Relaxed surfaces of MgGeAl2N4 (Pmn21)

Miller indices refer to the conventional cell with roughly a = 6.4 Å, b = 5.5 Å, c = 5.1 Å. A slab's termination, or an adsorbate's site, needn't be the most stable one. Unless it was free, the lattice is the bulk crystal's, which may come from another functional.

A (010) slab (8 Al, 4 Ge, 4 Mg and 16 N atoms), relaxed in r2SCAN:
32
Lattice="5.0778 0 0 0 6.3901 0 0 0 23.4942" pbc="T T F"
N 3.022 0 7.181
Mg 5.021 0 7.204
N 3.214 3.195 7.442
Ge 4.955 3.195 7.621
Al 2.57 1.517 8.048
Al 2.57 4.873 8.048
N 0.668 1.682 8.163
N 0.668 4.708 8.163
N 3.184 1.485 9.898
N 3.184 4.905 9.898
Al 5.06 1.578 9.972
Al 5.06 4.812 9.972
N 0.667 0 10.695
Ge 2.539 0 10.782
Mg 2.569 3.195 10.812
N 0.458 3.195 10.876
N 2.996 0 12.618
Mg 0.031 0 12.682
Ge 0 3.195 12.712
N 3.206 3.195 12.8
Al 2.521 1.617 13.522
Al 2.521 4.773 13.522
N 0.645 1.71 13.596
N 0.645 4.68 13.596
N 3.207 1.513 15.331
N 3.207 4.877 15.331
Al 0.031 1.678 15.446
Al 0.031 4.712 15.446
Ge 2.416 0 15.874
N 0.675 0 16.052
N 0.483 3.195 16.313
Mg 2.482 3.195 16.291

A (110) slab (12 Al, 6 Ge, 6 Mg and 24 N atoms), relaxed in r2SCAN:
48
Lattice="5.0778 0 0 0 8.3949 0 0 0 26.055" pbc="T T F"
N 0.509 1.828 7.223
Mg 2.51 1.764 7.176
N 3.204 8.34 7.546
Al 4.959 0.211 7.715
N 0.661 4.751 8.303
Ge 0.026 3.037 8.501
Al 2.435 4.724 8.509
N 3.218 3.087 8.621
N 0.664 7.672 9.098
Ge 2.529 7.771 9.121
Al 5.071 5.975 9.529
N 3.188 6.055 9.476
N 0.65 2.506 10.209
Al 2.534 2.343 10.272
N 2.994 0.521 10.573
Mg 0.042 0.577 10.631
N 0.455 5.414 11.336
Mg 2.574 5.396 11.356
Al 0.001 3.568 11.608
N 3.187 3.449 11.663
Al 2.537 8.357 12.338
N 0.653 8.287 12.463
Ge 5.069 6.58 12.733
N 3.203 6.662 12.834
N 0.664 2.832 13.221
Ge 2.53 2.913 13.322
N 3.192 1.206 13.592
Al 5.076 1.137 13.717
Al 2.54 5.926 14.447
N 0.648 6.045 14.392
Mg 0.035 4.098 14.699
N 2.994 4.08 14.719
Mg 2.581 0.522 15.424
N 0.455 0.578 15.482
N 3.189 6.988 15.846
Al 5.073 7.151 15.783
Al 2.532 3.519 16.526
N 0.649 3.439 16.579
Ge 5.068 1.723 16.934
N 3.203 1.822 16.957
N 0.679 6.407 17.434
Al 4.974 4.77 17.546
Ge 2.565 6.456 17.554
N 3.2 4.743 17.752
Al 2.42 0.887 18.34
N 0.665 1.154 18.509
N 3.048 7.666 18.832
Mg 5.049 7.73 18.879

A (100) slab (8 Al, 4 Ge, 4 Mg and 16 N atoms), relaxed in r2SCAN with the first 16 atoms held:
32
Lattice="5.0778 0 0 0 5.4444 0 0 0 25.6215" pbc="T T F"
Mg 0.031 0.903 10.355
N 2.992 0.857 10.355
N 0.655 4.37 10.355
Ge 2.522 4.486 10.355
N 3.182 3.584 11.834
Al 2.53 1.821 11.947
Al 5.069 3.623 11.958
N 0.644 1.86 12.071
Ge 5.061 0.958 13.55
N 3.194 1.074 13.55
Mg 2.57 4.542 13.55
N 0.453 4.587 13.55
N 0.644 1.86 15.029
Al 5.069 3.623 15.142
Al 2.53 1.821 15.153
N 3.182 3.584 15.266
N 3.211 1.026 7.204
N 0.51 4.577 7.205
Mg 2.523 4.571 7.159
Ge 4.935 0.762 7.422
N 0.671 1.883 8.603
Al 2.549 1.824 8.737
Al 5.07 3.626 8.726
N 3.186 3.585 8.861
N 3.008 0.857 16.749
N 0.672 4.379 16.739
Mg 0.038 0.877 16.827
Ge 2.538 4.496 16.773
Al 5.014 3.405 18.14
Al 2.401 1.954 18.152
N 3.224 3.586 18.225
N 0.674 1.843 18.497

A (120) slab (20 Al, 10 Ge, 10 Mg and 40 N atoms), relaxed in r2SCAN:
80
Lattice="5.0778 0 0 0 13.8915 0 0 0 26.3309" pbc="T T F"
N 3.22 1.198 7.257
N 0.657 2.922 7.376
Ge 4.97 1.315 7.451
Al 2.443 2.809 7.556
N 3.197 6.634 7.76
Al 4.955 6.837 7.999
Mg 2.532 8.521 7.988
N 0.515 8.519 8.052
N 3.027 12.032 8.339
Mg 5.044 12.021 8.378
N 0.663 0.11 8.525
Al 2.573 13.765 8.527
N 3.175 3.829 8.857
Al 5.056 3.771 8.952
N 0.66 5.494 9.013
Ge 2.53 5.597 9.075
Ge 0.009 9.21 9.678
N 3.217 9.249 9.801
Al 2.561 11.03 9.801
N 0.666 10.916 9.943
N 3.174 0.646 10.205
Al 5.059 0.749 10.258
N 0.442 2.622 10.441
Mg 2.573 2.597 10.474
N 2.99 6.208 10.814
Mg 0.038 6.252 10.896
Al 2.54 8.065 11.095
N 0.656 8.191 11.114
N 3.192 11.806 11.44
Al 5.074 11.7 11.505
N 0.664 13.479 11.538
Ge 2.537 13.514 11.638
Ge 5.064 3.32 12.154
N 3.2 3.369 12.256
Al 2.535 5.136 12.321
N 0.648 5.029 12.418
N 3.191 8.641 12.782
Al 0 8.778 12.757
N 0.461 10.611 13.025
Mg 2.574 10.599 12.96
N 3 0.341 13.306
Mg 0.035 0.353 13.371
N 0.652 2.311 13.549
Al 2.539 2.174 13.574
N 3.187 5.923 13.913
Al 5.074 5.816 14.009
N 0.661 7.583 14.075
Ge 2.525 7.632 14.177
Ge 5.076 11.33 14.692
N 3.203 11.365 14.793
Al 2.535 13.144 14.826
N 0.653 13.038 14.891
N 3.195 2.761 15.217
Al 0.001 2.887 15.236
Mg 2.577 4.7 15.435
N 0.451 4.744 15.516
N 2.981 8.33 15.89
Mg 0.034 8.355 15.857
Al 2.52 10.203 16.073
N 0.635 10.306 16.126
N 3.204 0.036 16.388
N 0.678 1.703 16.53
Al 0.022 13.814 16.53
Ge 2.548 1.742 16.653
Ge 5.069 5.355 17.256
N 3.199 5.458 17.318
Al 2.517 7.181 17.379
N 0.636 7.124 17.473
N 3.202 10.842 17.806
Al 0.034 11.079 17.804
N 0.488 12.811 17.992
Mg 2.505 12.823 17.953
N 3.054 2.434 18.279
Mg 5.071 2.431 18.343
Al 2.416 4.115 18.332
N 0.659 4.318 18.571
Al 4.982 8.143 18.775
Ge 2.431 9.637 18.88
N 3.196 8.03 18.955
N 0.681 9.754 19.074

A (210) slab (16 Al, 8 Ge, 8 Mg and 32 N atoms), relaxed in r2SCAN:
64
Lattice="5.0778 0 0 0 12.6254 0 0 0 23.6741" pbc="T T F"
N 0.685 2.491 7.141
Mg 2.522 5.499 7.305
N 0.645 11.693 7.26
N 0.514 5.561 7.354
N 0.653 8.643 7.385
Al 2.383 2.363 7.513
Ge 2.343 11.799 7.538
Al 2.418 8.67 7.564
Mg 0.015 0.841 8.003
N 3.204 10.266 7.997
Al 0.048 3.924 8.062
Al 0.007 10.204 8.11
N 3.039 0.726 8.162
N 3.228 3.827 8.234
Ge 0.036 7.082 8.156
N 3.223 7.204 8.256
N 0.675 3.77 9.927
N 0.658 7.183 9.944
Ge 2.526 3.88 9.987
Al 2.53 7.044 10.046
N 0.444 10.256 10.02
N 0.647 0.737 10.091
Al 2.526 0.777 10.06
Mg 2.565 10.221 10.079
N 3.199 2.348 10.795
Al 0.012 2.322 10.895
N 3.017 5.432 10.906
Mg 0.051 5.462 10.89
Al 5.076 8.622 10.906
Ge 5.071 11.844 10.91
N 3.189 8.524 11.015
N 3.2 11.928 10.994
N 0.661 8.472 12.68
N 0.65 11.875 12.659
N 0.478 2.342 12.768
Mg 2.59 2.312 12.784
Al 2.551 5.452 12.779
Ge 2.532 8.556 12.764
Al 2.537 11.777 12.768
N 0.661 5.426 12.879
Al 5.069 0.73 13.628
N 3.186 7.037 13.584
Al 5.065 6.997 13.614
Mg 0.026 10.179 13.595
N 3.197 0.591 13.73
Ge 5.065 3.894 13.687
N 3.214 4.004 13.747
N 2.983 10.144 13.654
N 0.684 0.57 15.418
N 0.689 3.947 15.44
Ge 2.574 0.692 15.518
N 0.5 7.048 15.512
Al 2.587 3.851 15.612
Al 2.546 10.195 15.564
Mg 2.553 6.933 15.671
N 0.665 10.133 15.677
Ge 4.882 8.6 16.136
Al 4.957 11.73 16.11
Al 4.922 5.411 16.161
N 3.053 2.213 16.32
N 3.192 11.756 16.289
Mg 5.06 2.275 16.369
N 3.184 8.707 16.414
N 3.224 5.283 16.533

A (230) slab (28 Al, 14 Ge, 14 Mg and 56 N atoms), relaxed in r2SCAN:
112
Lattice="5.0778 0 0 0 22.0469 0 0 0 25.3822" pbc="T T F"
N 3.193 0.413 7.193
N 0.503 2.326 7.239
Mg 2.504 2.28 7.181
N 3.219 17.068 7.303
N 0.653 18.797 7.25
Al 4.946 0.656 7.414
Al 2.438 18.692 7.443
Ge 4.967 17.201 7.484
N 3.171 19.841 8.636
N 0.655 21.513 8.591
Ge 2.522 21.608 8.633
Ge 0.024 3.279 8.724
Mg 5.047 14.131 8.748
N 3.032 14.16 8.709
Al 2.574 15.892 8.719
N 0.665 16.134 8.688
Al 5.053 19.793 8.731
N 3.214 3.298 8.849
N 0.664 4.988 8.843
N 3.21 8.699 8.767
N 0.521 10.616 8.822
Mg 2.538 10.591 8.764
Al 2.44 4.943 9.036
Al 4.968 8.932 8.983
N 3.194 6.067 10.225
N 0.671 7.728 10.153
Ge 2.538 7.841 10.206
N 2.987 0.399 10.276
Al 2.529 2.26 10.327
N 0.645 2.419 10.299
Al 5.076 5.989 10.269
Al 2.564 13.313 10.27
N 3.175 16.855 10.303
Al 5.058 16.949 10.336
N 0.442 18.837 10.342
Mg 0.036 0.459 10.356
Ge 0.016 11.491 10.359
N 0.671 13.227 10.424
Mg 2.57 18.807 10.379
N 3.223 11.553 10.461
N 0.672 15.948 11.734
N 3.198 14.28 11.813
Ge 2.543 15.988 11.843
N 3.183 3.076 11.907
Al 0.002 3.216 11.87
N 0.455 5.067 11.942
Mg 2.579 5.072 11.944
Mg 0.045 8.709 11.926
N 3.002 8.656 11.852
Al 2.55 10.531 11.899
N 0.666 10.664 11.902
Al 0.002 14.164 11.898
Al 2.533 21.554 11.903
Ge 5.062 19.724 11.958
N 0.646 21.457 12.01
N 3.197 19.793 12.063
N 0.658 2.165 13.319
N 3.185 0.501 13.372
Ge 2.523 2.234 13.424
Mg 0.04 16.885 13.438
N 2.994 16.891 13.44
Al 5.071 0.403 13.479
Ge 0.004 5.97 13.539
Al 2.541 7.793 13.484
N 3.205 11.294 13.48
Al 0.011 11.426 13.483
Mg 2.583 13.248 13.456
N 0.463 13.302 13.53
Al 2.541 18.741 13.512
N 0.644 18.882 13.475
N 3.211 6.01 13.648
N 0.659 7.677 13.57
N 0.684 10.405 14.921
N 2.981 3.121 15.04
Mg 0.031 3.15 15.003
Al 2.519 5.009 15.046
N 3.21 8.73 14.958
Ge 2.555 10.467 15.023
Mg 2.575 21.499 15.026
N 0.637 5.102 15.079
Al 0.025 8.645 15.112
Al 2.537 15.969 15.113
N 3.184 19.538 15.083
Al 5.068 19.698 15.055
N 0.448 21.559 15.106
Ge 5.077 14.117 15.176
N 3.21 14.23 15.23
N 0.655 15.891 15.157
Al 4.979 17.015 16.347
Al 2.429 13.026 16.399
N 3.203 16.97 16.539
N 0.675 18.66 16.533
Mg 2.509 7.826 16.634
N 3.06 11.342 16.56
Mg 0 11.366 16.618
N 0.671 13.258 16.615
Ge 5.061 0.35 16.749
N 0.632 2.117 16.746
Al 2.514 2.164 16.652
N 3.204 5.824 16.694
Al 0.036 6.065 16.663
N 0.493 7.798 16.673
Ge 2.563 18.678 16.658
N 3.194 0.445 16.791
Al 4.977 3.266 17.939
Ge 2.429 4.757 17.898
Al 2.407 21.302 17.968
N 3.192 3.161 18.132
N 0.68 4.889 18.079
N 3.042 19.632 18.143
Mg 5.043 19.678 18.202
N 0.654 21.545 18.189
